Computed properties of Ag2CdHg3Al2S8 (C2)

This crystal was derived from AgCd2AlS4 (I-42m; itself a constructed crystal) by rearranging the Al and Cd atoms into a pattern of space group Ama2, then replacing 75% of the Cd by Hg in an ordered pattern.

The geometry is from HSE06 (VASP, 450 eV cutoff) under symmetry constraints. Values from r2SCAN (VASP) follow a separate relaxation.

Computing times, on virtual CPUs of a shared Intel Xeon server
Method | k-points | One run
HSE06 (VASP) | 2×2×2 | 5.6 min on 8 CPUs
r2SCAN (VASP) | 4×4×4 | 3.8 min on 4 CPUs
PBE0 (VASP) | 2×2×2 | 2.3 min on 12 CPUs
One run is the wall time to compute the 16-atom cell from scratch, at fixed geometry with those k-points, plus any analysis of its bands, orbitals and charges, which differs between methods. Semilocal runs correct the energies, forces and stresses of HSE06 (VASP) for a coarse k-mesh, and a single run's time leaves them out.

Spin-orbit coupling is left out of the properties listed below, though the crystal holds Hg. The formation energy's elemental references include the S8 molecule. The HSE06 k-mesh is coarse, which can put its gap about 0.05 eV off.

Property | Method and value
Band gap (eV) | HSE06 gives 1.55, r2SCAN gives 0.94
Formation energy (eV/atom) | HSE06 gives −0.557, r2SCAN gives −0.571
Volume per atom (Å³) | HSE06 gives 23.88, r2SCAN gives 23.67

In HSE06 the gap is direct in this ordered cell; the valence edge is mainly S p. PBE0 typically makes a semiconductor's gap 0.5 eV too wide. The hybrid PBE0 in the program VASP disagrees on the band gap, giving 2.23 eV. PBEsol in the program VASP disagrees on the band gap, giving 0.43 eV.

At 0 K, the machine-learned potential PET-OMat-S finds no imaginary vibration at the zone centre.

The crystal is monoclinic (C2). Its primitive cell in fractional coordinates:
a, b, c = 7.267, 7.267, 7.881 Å; α, β, γ = 90.03°, 90.03°, 113.36°
Hg 0.4599 0.431 0.0014
Hg 0.069 0.0401 0.4986
Hg 0.0033 0.4967 0.25
S 0.6174 0.3453 0.7436
S 0.1541 0.8827 0.2422
S 0.5847 0.885 0.0001
S 0.1445 0.3956 0.5033
S 0.6173 0.3459 0.2578
S 0.1547 0.8826 0.7564
S 0.1044 0.3555 0.9967
S 0.615 0.9153 0.4999
Ag 0.9609 0.9746 0.999
Ag 0.5254 0.5391 0.501
Al 0.4956 0.0044 0.75
Al 0.4953 0.0047 0.25
Cd 0.9984 0.5016 0.75